Relaxed structures from a DFT study of Al(CH3CH(CH2)CH3)3 adsorbed on Al-terminated θ-CuAl2(001)

They can include metastable forms and reference structures, such as a clean host or a free molecule. Learned potentials proposed many of the starting structures, and made any amorphous part.

A slab (Al81C12Cu30H27), relaxed in rev-vdW-DF2 with the first 60 atoms held:
150
Lattice="13.5152 0 0 0 13.5152 0 0 0 27.5" pbc="T T F"
Al 2.275 0.068 6
Al 5.474 0.428 6
Al 13.447 2.275 6
Al 3.131 2.635 6
Al 7.681 2.771 6
Al 10.88 3.131 6
Al 5.338 4.978 6
Al 8.537 5.338 6
Al 13.087 5.474 6
Al 2.771 5.834 6
Al 10.744 7.681 6
Al 0.428 8.041 6
Al 4.978 8.177 6
Al 8.177 8.537 6
Al 2.635 10.384 6
Al 5.834 10.744 6
Al 10.384 10.88 6
Al 0.068 11.24 6
Al 8.041 13.087 6
Al 11.24 13.447 6
Cu 0 0 7.218
Cu 9.461 1.352 7.218
Cu 5.406 2.703 7.218
Cu 1.352 4.055 7.218
Cu 10.812 5.406 7.218
Cu 6.758 6.758 7.218
Cu 2.703 8.109 7.218
Cu 12.164 9.461 7.218
Cu 8.109 10.812 7.218
Cu 4.055 12.164 7.218
Al 3.987 0.924 8.435
Al 7.186 1.284 8.435
Al 11.736 1.419 8.435
Al 1.419 1.779 8.435
Al 9.393 3.627 8.435
Al 12.591 3.987 8.435
Al 3.627 4.122 8.435
Al 6.826 4.482 8.435
Al 1.284 6.33 8.435
Al 4.482 6.69 8.435
Al 9.033 6.826 8.435
Al 12.232 7.186 8.435
Al 6.69 9.033 8.435
Al 9.889 9.393 8.435
Al 0.924 9.529 8.435
Al 4.122 9.889 8.435
Al 12.096 11.736 8.435
Al 1.779 12.096 8.435
Al 6.33 12.232 8.435
Al 9.529 12.591 8.435
Cu 0 0 9.653
Cu 9.461 1.352 9.653
Cu 5.406 2.703 9.653
Cu 1.352 4.055 9.653
Cu 10.812 5.406 9.653
Cu 6.758 6.758 9.653
Cu 2.703 8.109 9.653
Cu 12.164 9.461 9.653
Cu 8.109 10.812 9.653
Cu 4.055 12.164 9.653
Al 2.283 0.093 10.803
Al 5.503 0.405 10.791
Al 13.447 2.269 10.818
Al 3.126 2.624 10.812
Al 7.674 2.757 10.835
Al 10.913 3.105 10.8
Al 5.32 4.982 10.803
Al 8.522 5.287 10.768
Al 13.101 5.475 10.817
Al 2.789 5.817 10.808
Al 10.723 7.685 10.791
Al 0.416 8.013 10.802
Al 4.979 8.243 10.764
Al 2.615 10.397 10.78
Al 10.365 10.87 10.841
Al 0.091 11.237 10.811
Al 8.014 13.068 10.786
Al 11.228 13.414 10.779
Al 8.18 8.548 10.868
Al 5.844 10.806 10.9
Cu 9.45 1.365 12.109
Cu 5.423 2.692 12.125
Cu 1.362 4.049 12.13
Cu 10.846 5.368 12.101
Cu 6.762 6.763 12.112
Cu 2.685 8.083 12.097
Cu 12.213 9.467 12.107
Cu 4.069 12.186 12.113
Cu 0.004 13.503 12.122
Cu 8.058 10.788 12.301
Al 7.133 1.054 12.985
Al 12.009 11.76 13.044
Al 3.949 0.944 13.063
Al 11.723 1.399 13.097
Al 1.465 1.76 13.096
Al 9.348 3.644 13.068
Al 12.584 3.884 13.077
Al 3.658 4.156 13.092
Al 6.862 4.48 13.087
Al 1.231 6.334 13.083
Al 4.471 6.657 13.061
Al 9.052 6.734 13.059
Al 12.262 7.17 13.089
Al 6.436 9.009 13.052
Al 10.013 9.209 13.073
Al 0.969 9.579 13.076
Al 4.003 9.901 13.094
Al 1.793 12.077 13.094
Al 9.549 12.636 13.067
Al 6.168 12.11 13.534
Al 8.324 10.231 14.873
H 7.331 7.78 15.073
H 4.738 0.478 15.216
C 5.638 12.028 15.504
H 4.807 11.302 15.551
H 11.249 11.287 15.565
H 9.082 12.599 15.719
C 7.454 8.623 15.783
H 7.136 0.808 15.9
H 5.402 6.768 16.006
C 9.18 11.566 16.113
C 5.168 13.385 16.058
H 5.411 9.247 16.157
H 6.419 11.633 16.175
H 8.324 8.303 16.399
H 10.555 9.121 16.519
C 10.647 11.309 16.5
C 6.322 0.686 16.635
H 3.177 12.697 16.627
C 6.207 8.687 16.684
H 11.115 13.414 16.838
H 5.991 1.688 16.946
C 5.666 7.276 16.949
H 8.569 11.565 17.038
C 4.036 13.221 17.075
C 10.833 9.955 17.186
H 3.685 0.682 17.448
C 11.2 12.448 17.361
H 6.747 0.175 17.516
H 6.426 6.658 17.457
H 11.881 9.802 17.485
H 4.765 7.301 17.582
H 12.262 12.286 17.608
H 6.856 10.42 17.87
H 4.38 12.627 17.938
C 6.492 9.392 18.012
H 10.209 9.884 18.093
H 10.639 12.528 18.307
H 7.262 8.841 18.579
H 5.586 9.442 18.636

A slab (Al81C12Cu30H27), relaxed in rev-vdW-DF2 with the first 60 atoms held:
150
Lattice="13.5152 0 0 0 13.5152 0 0 0 27.5" pbc="T T F"
Al 2.275 0.068 6
Al 5.474 0.428 6
Al 13.447 2.275 6
Al 3.131 2.635 6
Al 7.681 2.771 6
Al 10.88 3.131 6
Al 5.338 4.978 6
Al 8.537 5.338 6
Al 13.087 5.474 6
Al 2.771 5.834 6
Al 10.744 7.681 6
Al 0.428 8.041 6
Al 4.978 8.177 6
Al 8.177 8.537 6
Al 2.635 10.384 6
Al 5.834 10.744 6
Al 10.384 10.88 6
Al 0.068 11.24 6
Al 8.041 13.087 6
Al 11.24 13.447 6
Cu 0 0 7.218
Cu 9.461 1.352 7.218
Cu 5.406 2.703 7.218
Cu 1.352 4.055 7.218
Cu 10.812 5.406 7.218
Cu 6.758 6.758 7.218
Cu 2.703 8.109 7.218
Cu 12.164 9.461 7.218
Cu 8.109 10.812 7.218
Cu 4.055 12.164 7.218
Al 3.987 0.924 8.435
Al 7.186 1.284 8.435
Al 11.736 1.419 8.435
Al 1.419 1.779 8.435
Al 9.393 3.627 8.435
Al 12.591 3.987 8.435
Al 3.627 4.122 8.435
Al 6.826 4.482 8.435
Al 1.284 6.33 8.435
Al 4.482 6.69 8.435
Al 9.033 6.826 8.435
Al 12.232 7.186 8.435
Al 6.69 9.033 8.435
Al 9.889 9.393 8.435
Al 0.924 9.529 8.435
Al 4.122 9.889 8.435
Al 12.096 11.736 8.435
Al 1.779 12.096 8.435
Al 6.33 12.232 8.435
Al 9.529 12.591 8.435
Cu 0 0 9.653
Cu 9.461 1.352 9.653
Cu 5.406 2.703 9.653
Cu 1.352 4.055 9.653
Cu 10.812 5.406 9.653
Cu 6.758 6.758 9.653
Cu 2.703 8.109 9.653
Cu 12.164 9.461 9.653
Cu 8.109 10.812 9.653
Cu 4.055 12.164 9.653
Al 2.275 0.085 10.806
Al 5.501 0.421 10.786
Al 13.424 2.287 10.803
Al 3.118 2.617 10.812
Al 7.695 2.792 10.799
Al 10.889 3.123 10.81
Al 5.312 4.994 10.807
Al 8.53 5.322 10.814
Al 13.088 5.483 10.81
Al 2.778 5.832 10.815
Al 10.713 7.688 10.797
Al 0.415 8.018 10.805
Al 4.981 8.193 10.809
Al 8.186 8.541 10.817
Al 2.608 10.393 10.807
Al 5.828 10.721 10.807
Al 10.384 10.901 10.809
Al 0.077 11.237 10.809
Al 8.049 13.088 10.843
Al 11.223 13.422 10.817
Cu 13.499 0.007 12.107
Cu 5.382 2.725 12.108
Cu 1.347 4.049 12.126
Cu 10.799 5.405 12.119
Cu 6.753 6.752 12.122
Cu 2.689 8.113 12.125
Cu 12.153 9.45 12.101
Cu 4.032 12.158 12.114
Cu 9.458 1.309 12.155
Cu 8.116 10.839 12.159
Al 7.129 1.286 13.048
Al 11.977 11.756 12.998
Al 6.301 12.313 13.033
Al 3.954 0.93 13.084
Al 11.757 1.498 13.058
Al 1.457 1.755 13.084
Al 9.367 3.618 13.098
Al 12.579 3.975 13.101
Al 3.629 4.185 13.081
Al 6.882 4.461 13.071
Al 1.226 6.341 13.088
Al 4.468 6.668 13.09
Al 9.034 6.864 13.091
Al 12.257 7.172 13.07
Al 6.643 9.036 13.085
Al 9.875 9.34 13.077
Al 0.921 9.589 13.066
Al 4.162 9.874 13.081
Al 1.746 12.072 13.091
Al 9.423 12.61 13.341
H 8.236 13.273 14.96
H 12.593 9.403 15.237
H 11.985 1.027 15.606
Al 11.001 12.16 15.552
H 13.278 13.354 15.574
C 9.073 13.025 15.659
H 6.685 11.461 15.773
H 9.429 0.522 15.933
H 8.119 10.416 15.882
H 10.209 9.745 16.02
C 12.317 0.069 16.073
C 12.339 9.512 16.313
H 11.305 7.586 16.354
C 11.051 10.349 16.412
C 7.516 11.153 16.433
H 0.246 11.165 16.541
H 6.675 0.26 16.846
H 13.04 7.484 16.76
C 12.133 8.1 16.871
H 0.92 9.566 16.924
C 8.337 12.37 16.86
C 0.014 10.189 16.995
H 1.123 1.037 17.219
H 13.428 2.342 17.252
H 7.071 10.651 17.306
H 10.813 10.498 17.487
C 7.439 13.404 17.55
C 12.589 0.356 17.562
H 9.082 12.027 17.602
C 0.203 1.383 17.716
H 10.926 1.741 17.812
H 8.02 0.753 17.904
H 11.879 8.141 17.944
H 12.922 12.931 18.041
H 13.319 10.355 18.066
H 10.54 0.068 18.285
C 11.332 0.833 18.291
H 6.918 12.963 18.415
H 0.437 1.576 18.775
H 11.547 1.079 19.342

A slab (Al81C12Cu30H27), relaxed in rev-vdW-DF2 with the first 60 atoms held:
150
Lattice="13.5152 0 0 0 13.5152 0 0 0 27.5" pbc="T T F"
Al 2.275 0.068 6
Al 5.474 0.428 6
Al 13.447 2.275 6
Al 3.131 2.635 6
Al 7.681 2.771 6
Al 10.88 3.131 6
Al 5.338 4.978 6
Al 8.537 5.338 6
Al 13.087 5.474 6
Al 2.771 5.834 6
Al 10.744 7.681 6
Al 0.428 8.041 6
Al 4.978 8.177 6
Al 8.177 8.537 6
Al 2.635 10.384 6
Al 5.834 10.744 6
Al 10.384 10.88 6
Al 0.068 11.24 6
Al 8.041 13.087 6
Al 11.24 13.447 6
Cu 0 0 7.218
Cu 9.461 1.352 7.218
Cu 5.406 2.703 7.218
Cu 1.352 4.055 7.218
Cu 10.812 5.406 7.218
Cu 6.758 6.758 7.218
Cu 2.703 8.109 7.218
Cu 12.164 9.461 7.218
Cu 8.109 10.812 7.218
Cu 4.055 12.164 7.218
Al 3.987 0.924 8.435
Al 7.186 1.284 8.435
Al 11.736 1.419 8.435
Al 1.419 1.779 8.435
Al 9.393 3.627 8.435
Al 12.591 3.987 8.435
Al 3.627 4.122 8.435
Al 6.826 4.482 8.435
Al 1.284 6.33 8.435
Al 4.482 6.69 8.435
Al 9.033 6.826 8.435
Al 12.232 7.186 8.435
Al 6.69 9.033 8.435
Al 9.889 9.393 8.435
Al 0.924 9.529 8.435
Al 4.122 9.889 8.435
Al 12.096 11.736 8.435
Al 1.779 12.096 8.435
Al 6.33 12.232 8.435
Al 9.529 12.591 8.435
Cu 0 0 9.653
Cu 9.461 1.352 9.653
Cu 5.406 2.703 9.653
Cu 1.352 4.055 9.653
Cu 10.812 5.406 9.653
Cu 6.758 6.758 9.653
Cu 2.703 8.109 9.653
Cu 12.164 9.461 9.653
Cu 8.109 10.812 9.653
Cu 4.055 12.164 9.653
Al 2.289 0.088 10.808
Al 5.496 0.422 10.813
Al 13.43 2.286 10.811
Al 3.127 2.622 10.814
Al 7.684 2.802 10.802
Al 10.901 3.133 10.805
Al 5.329 4.989 10.809
Al 8.536 5.338 10.83
Al 13.095 5.497 10.805
Al 2.792 5.83 10.811
Al 10.731 7.703 10.798
Al 0.421 8.029 10.814
Al 4.99 8.202 10.794
Al 8.205 8.541 10.788
Al 2.629 10.391 10.81
Al 5.843 10.735 10.813
Al 10.375 10.857 10.841
Al 0.103 11.225 10.795
Al 8.023 13.089 10.805
Al 11.221 13.417 10.782
Cu 0.017 0.013 12.113
Cu 9.457 1.378 12.11
Cu 5.408 2.709 12.125
Cu 1.353 4.058 12.125
Cu 10.809 5.426 12.113
Cu 6.777 6.771 12.108
Cu 2.714 8.106 12.12
Cu 4.067 12.167 12.125
Cu 12.143 9.463 12.154
Cu 8.156 10.784 12.16
Al 9.113 7.076 12.962
Al 12.046 11.805 12.99
Al 3.949 0.937 13.082
Al 7.176 1.245 13.082
Al 11.744 1.456 13.082
Al 1.468 1.774 13.086
Al 9.335 3.662 13.065
Al 12.571 3.95 13.078
Al 3.647 4.186 13.08
Al 6.856 4.492 13.097
Al 1.262 6.34 13.095
Al 4.502 6.668 13.084
Al 12.296 7.163 13.068
Al 6.647 9.049 13.057
Al 0.951 9.57 13.075
Al 4.17 9.88 13.074
Al 1.775 12.053 13.081
Al 6.358 12.264 13.091
Al 9.561 12.635 13.058
Al 10.034 9.681 13.5
H 12.032 11.11 15.175
H 10.142 4.945 15.265
Al 9.212 7.974 15.506
H 6.695 7.64 15.65
C 10.173 10.085 15.637
H 9.454 10.924 15.579
H 12.684 8.778 15.717
H 6.892 10.271 15.855
H 11.502 6.894 16.04
H 4.745 8.998 15.977
C 11.561 10.62 16.06
C 10.17 5.223 16.342
C 7.385 8.198 16.317
H 7.981 5.352 16.394
C 10.479 6.728 16.423
H 12.26 4.615 16.532
C 12.525 9.527 16.509
H 9.811 9.579 16.566
C 6.739 9.549 16.686
H 13.505 9.959 16.764
H 10.776 12.533 16.763
H 11.096 3.308 16.872
H 8.63 3.78 16.903
C 8.807 4.867 16.939
C 5.226 9.394 16.886
C 11.281 4.389 16.987
H 4.747 10.355 17.133
C 11.416 11.711 17.123
H 7.428 7.578 17.236
H 12.143 9.001 17.399
H 12.397 12.134 17.391
H 10.512 7.026 17.493
H 5.021 8.687 17.707
H 8.436 10.32 17.865
H 8.748 5.185 17.993
C 7.353 10.151 17.954
H 10.96 11.305 18.042
H 11.355 4.609 18.065
H 6.888 11.119 18.199
H 7.192 9.475 18.81

A slab (Al81C12Cu30H27), relaxed in rev-vdW-DF2 with the first 60 atoms held:
150
Lattice="13.5152 0 0 0 13.5152 0 0 0 27.5" pbc="T T F"
Al 2.275 0.068 6
Al 5.474 0.428 6
Al 13.447 2.275 6
Al 3.131 2.635 6
Al 7.681 2.771 6
Al 10.88 3.131 6
Al 5.338 4.978 6
Al 8.537 5.338 6
Al 13.087 5.474 6
Al 2.771 5.834 6
Al 10.744 7.681 6
Al 0.428 8.041 6
Al 4.978 8.177 6
Al 8.177 8.537 6
Al 2.635 10.384 6
Al 5.834 10.744 6
Al 10.384 10.88 6
Al 0.068 11.24 6
Al 8.041 13.087 6
Al 11.24 13.447 6
Cu 0 0 7.218
Cu 9.461 1.352 7.218
Cu 5.406 2.703 7.218
Cu 1.352 4.055 7.218
Cu 10.812 5.406 7.218
Cu 6.758 6.758 7.218
Cu 2.703 8.109 7.218
Cu 12.164 9.461 7.218
Cu 8.109 10.812 7.218
Cu 4.055 12.164 7.218
Al 3.987 0.924 8.435
Al 7.186 1.284 8.435
Al 11.736 1.419 8.435
Al 1.419 1.779 8.435
Al 9.393 3.627 8.435
Al 12.591 3.987 8.435
Al 3.627 4.122 8.435
Al 6.826 4.482 8.435
Al 1.284 6.33 8.435
Al 4.482 6.69 8.435
Al 9.033 6.826 8.435
Al 12.232 7.186 8.435
Al 6.69 9.033 8.435
Al 9.889 9.393 8.435
Al 0.924 9.529 8.435
Al 4.122 9.889 8.435
Al 12.096 11.736 8.435
Al 1.779 12.096 8.435
Al 6.33 12.232 8.435
Al 9.529 12.591 8.435
Cu 0 0 9.653
Cu 9.461 1.352 9.653
Cu 5.406 2.703 9.653
Cu 1.352 4.055 9.653
Cu 10.812 5.406 9.653
Cu 6.758 6.758 9.653
Cu 2.703 8.109 9.653
Cu 12.164 9.461 9.653
Cu 8.109 10.812 9.653
Cu 4.055 12.164 9.653
Al 2.285 0.081 10.809
Al 5.491 0.425 10.81
Al 13.404 2.296 10.799
Al 3.133 2.614 10.803
Al 7.704 2.781 10.772
Al 10.844 3.151 10.85
Al 5.348 4.973 10.845
Al 8.541 5.305 10.788
Al 13.101 5.522 10.771
Al 2.809 5.824 10.799
Al 10.729 7.691 10.811
Al 0.431 8.038 10.812
Al 4.988 8.18 10.811
Al 8.194 8.531 10.802
Al 2.621 10.389 10.817
Al 5.824 10.718 10.811
Al 10.384 10.881 10.8
Al 0.088 11.23 10.811
Al 8.02 13.102 10.808
Al 11.219 13.404 10.786
Cu 9.468 1.375 12.144
Cu 5.42 2.709 12.121
Cu 1.368 4.048 12.106
Cu 10.79 5.401 12.141
Cu 6.773 6.713 12.134
Cu 2.706 8.106 12.123
Cu 12.168 9.453 12.121
Cu 8.087 10.808 12.118
Cu 4.057 12.154 12.126
Cu 13.511 13.51 12.126
Al 11.765 1.462 12.993
Al 1.503 1.749 13.048
Al 12.62 3.999 13.015
Al 7.103 4.356 12.992
Al 9.059 6.926 13.035
Al 3.985 0.927 13.1
Al 7.191 1.279 13.097
Al 3.652 4.17 13.078
Al 1.254 6.332 13.07
Al 4.479 6.652 13.099
Al 12.284 7.17 13.073
Al 6.665 9.004 13.089
Al 9.887 9.405 13.11
Al 0.937 9.569 13.093
Al 4.186 9.859 13.077
Al 12.035 11.735 13.064
Al 1.77 12.052 13.093
Al 6.346 12.306 13.071
Al 9.547 12.566 13.063
Al 9.644 3.558 13.459
H 8.684 5.455 15.137
H 11.063 0.318 15.207
H 1.293 3.635 15.254
Al 11.701 2.865 15.417
H 8.835 2.87 15.621
C 9.659 3.603 15.725
H 12.86 5.122 15.921
H 10.94 6.13 15.914
C 11.522 0.938 16.003
H 12.543 0.523 16.117
C 9.08 4.996 16.07
C 0.983 3.773 16.311
C 12.994 4.105 16.331
H 1.607 5.869 16.304
H 0.827 1.605 16.614
H 7.101 4.217 16.568
C 10.124 5.957 16.631
H 10.107 3.251 16.688
H 10.089 12.176 16.654
H 2.887 4.737 16.812
C 1.805 4.942 16.866
H 9.665 6.932 16.855
C 7.884 4.851 17.015
H 2.405 2.294 17.05
C 1.32 2.482 17.06
H 9.698 1.062 17.169
H 7.439 5.832 17.242
C 10.72 0.654 17.293
H 12.661 4.177 17.388
C 10.578 12.658 17.515
H 10.566 5.568 17.563
H 11.569 12.193 17.639
H 1.545 5.13 17.922
H 8.192 4.387 17.966
H 0.997 2.548 18.113
H 11.416 2.411 18.418
H 9.982 12.436 18.415
C 11.352 1.316 18.52
H 12.377 0.942 18.672
H 10.774 1.098 19.431
